Relaxed structures: R-3c LaCuO3(01-12) on I4/mmm ZrH2(101)

2 cells of LaCuO3(01-12) on 6 of ZrH2(101), with [01-1-1] along [10-1]; the film is strained by +4.8% and −3.8% in the plane and +0.1% along its normal. The learned potential PET-MAD placed the film on the substrate, for up to three pairs of terminations. DFT then relaxed up to 6 Å on each side of the interface, with the rest of the substrate held and the rest of the film rigid, and the same atoms of each slab alone.

The interface (12 Cu, 48 H, 12 La, 36 O and 24 Zr atoms), relaxed in r2SCAN+rVV10:
132
Lattice="-4.8123 2.9819 0 -5.5432 -8.9458 0 0 0 35.84" pbc="T T F"
H -7.943 -7.457 6.795
H -9.425 -4.475 6.795
H -6.095 -4.475 6.795
H -7.578 -1.493 6.795
H -4.248 -1.493 6.795
H -5.73 1.489 6.795
Zr -6.246 -6.45 7.659
Zr -7.729 -3.468 7.659
Zr -4.399 -3.468 7.659
Zr -5.881 -0.486 7.659
Zr -2.551 -0.486 7.659
Zr -4.033 2.496 7.659
H -7.926 -5.411 8.319
H -4.596 -5.411 8.319
H -6.079 -2.429 8.319
H -2.749 -2.43 8.319
H -4.231 0.552 8.319
H -0.901 0.552 8.319
H -6.473 -6.312 9.688
H -7.955 -3.33 9.688
H -4.625 -3.33 9.688
H -6.107 -0.348 9.688
H -2.777 -0.348 9.688
H -4.259 2.634 9.688
Zr -8.145 -5.274 10.445
Zr -4.815 -5.274 10.445
Zr -6.298 -2.292 10.445
Zr -2.967 -2.292 10.445
Zr -4.45 0.69 10.445
Zr -1.12 0.69 10.445
H -4.997 -7.224 11.127
H -6.479 -4.243 11.127
H -3.149 -4.243 11.127
H -4.631 -1.261 11.127
H -1.301 -1.261 11.127
H -2.784 1.721 11.127
H -6.81 -8.149 12.528
H -8.267 -5.154 12.544
H -3.128 -2.234 12.544
H -4.609 0.777 12.528
H -4.971 -5.164 12.565
H -6.463 -2.199 12.565
Zr -8.485 -7.105 13.174
Zr -5.141 -7.105 13.237
Zr -4.801 -1.181 13.236
Zr -1.477 -1.169 13.174
Zr -3.322 -4.176 13.326
Zr -6.614 -4.114 13.326
H -3.094 -0.141 13.9
H -4.582 2.831 13.9
H -6.792 -6.116 13.959
H -8.283 -3.151 13.975
H -4.928 -3.111 13.977
H -6.422 -0.144 13.958
H -1.459 -0.941 15.117
H -3.136 1.725 15.118
H -4.956 -7.267 15.179
H -4.574 -1.272 15.178
H -3.714 -4.389 15.462
H -6.6 -3.67 15.461
H -6.934 -7.947 15.902
H -4.844 0.8 15.902
Zr -3.07 -0.134 16.066
Zr -4.577 2.807 16.066
H -8.009 -5.237 16.28
H -2.938 -2.424 16.275
H -5.371 -5.227 16.643
Zr -8.438 -3.272 16.59
Zr -4.888 -2.916 16.583
H -6.588 -1.813 16.643
O -5.166 -7.554 17.446
O -4.412 -0.959 17.444
O -1.405 -0.83 17.42
O -3.214 1.624 17.424
Zr -6.857 -6.436 17.514
Zr -6.165 0.056 17.511
O -5.341 -3.284 18.423
O -8.311 -2.707 18.432
Cu -7.356 -4.176 19.031
Cu -3.601 -3.48 19.025
Cu -0.785 -0.035 18.999
Cu -3.657 0.723 19.007
O -6.805 -5.943 19.368
O -6.586 -0.206 19.366
O -5.929 -8.429 20.662
O -3.97 0.118 20.671
O -7.48 -3.865 20.938
O -3.945 -3.503 20.927
La -4.824 -5.756 21.235
La -5.861 -2.053 21.234
La -2.12 -1.311 21.348
La -8.637 -6.451 21.351
O -6.999 -6.192 23.03
O -6.447 0.082 23.019
O -2.508 0.316 23.046
O -4.733 2.113 23.037
Cu -6.237 -8.014 23.088
O -9.235 -4.382 23.075
Cu -7.259 -4.221 23.091
O -5.33 -4.207 23.076
Cu -3.508 -3.54 23.091
O -7.484 -2.29 23.062
O -4.25 -1.707 23.084
Cu -4.47 0.211 23.086
La -8.657 -6.483 25.025
La -4.868 -5.769 25.02
La -5.885 -2.01 25.025
La -2.096 -1.297 25.02
O -6.332 -8.139 25.125
O -7.202 -4.1 25.111
O -3.561 -3.666 25.125
O -4.431 0.373 25.111
O -6.507 -6.078 26.917
O -9.087 -4.881 26.926
O -3.736 -1.605 26.917
O -6.315 -0.408 26.926
Cu -6.304 -7.974 27.066
Cu -7.311 -4.218 27.062
Cu -3.532 -3.501 27.066
Cu -4.539 0.254 27.062
O -5.534 -3.559 27.226
O -8.14 -2.41 27.23
O -2.762 0.914 27.226
O -5.369 2.063 27.23
La -8.881 -6.299 28.778
La -5.149 -5.624 28.774
La -6.109 -1.826 28.778
La -2.377 -1.151 28.774
O -6.068 -7.883 29.153
O -7.28 -4.504 29.187
O -3.296 -3.41 29.153
O -4.508 -0.031 29.187

The strained slab of R-3c LaCuO3(01-12) alone (12 Cu, 12 La and 36 O atoms), relaxed in r2SCAN+rVV10:
60
Lattice="-4.8123 2.9819 0 -5.5432 -8.9458 0 0 0 23.04" pbc="T T F"
Cu -6.162 -8.035 6.583
Cu -7.188 -4.316 6.582
Cu -3.391 -3.562 6.583
Cu -4.417 0.157 6.582
O -6.652 -6.171 6.77
O -9.076 -4.707 6.783
O -5.296 -3.925 6.798
O -7.711 -2.449 6.81
O -3.881 -1.698 6.769
O -6.304 -0.233 6.784
O -2.524 0.548 6.798
O -4.939 2.024 6.811
La -8.565 -6.56 8.364
La -4.774 -5.798 8.364
La -5.793 -2.087 8.363
La -2.004 -1.324 8.363
O -6.172 -7.968 8.633
O -7.218 -4.362 8.634
O -3.399 -3.495 8.633
O -4.445 0.11 8.634
O -7.503 -2.388 10.434
O -4.731 2.084 10.434
Cu -6.195 -8.036 10.483
Cu -7.201 -4.289 10.481
O -5.256 -4.14 10.458
Cu -3.424 -3.563 10.483
Cu -4.429 0.184 10.481
O -2.484 0.333 10.458
O -6.878 -6.197 10.644
O -9.156 -4.495 10.619
O -4.106 -1.724 10.644
O -6.384 -0.022 10.618
La -8.613 -6.51 12.311
La -4.823 -5.797 12.307
La -5.841 -2.037 12.311
La -2.052 -1.324 12.307
O -6.288 -8.166 12.412
O -7.158 -4.127 12.398
O -3.516 -3.693 12.412
O -4.386 0.346 12.398
O -6.463 -6.105 14.204
O -9.043 -4.908 14.213
O -3.691 -1.632 14.204
O -6.271 -0.435 14.213
Cu -7.267 -4.246 14.349
Cu -4.495 0.227 14.349
Cu -6.259 -8.001 14.353
Cu -3.488 -3.528 14.353
O -5.49 -3.586 14.512
O -8.096 -2.437 14.517
O -2.718 0.887 14.512
O -5.324 2.036 14.517
La -8.837 -6.326 16.065
La -5.105 -5.652 16.061
La -6.065 -1.853 16.065
La -2.333 -1.179 16.061
O -6.023 -7.91 16.44
O -3.252 -3.437 16.44
O -7.236 -4.531 16.474
O -4.464 -0.058 16.474
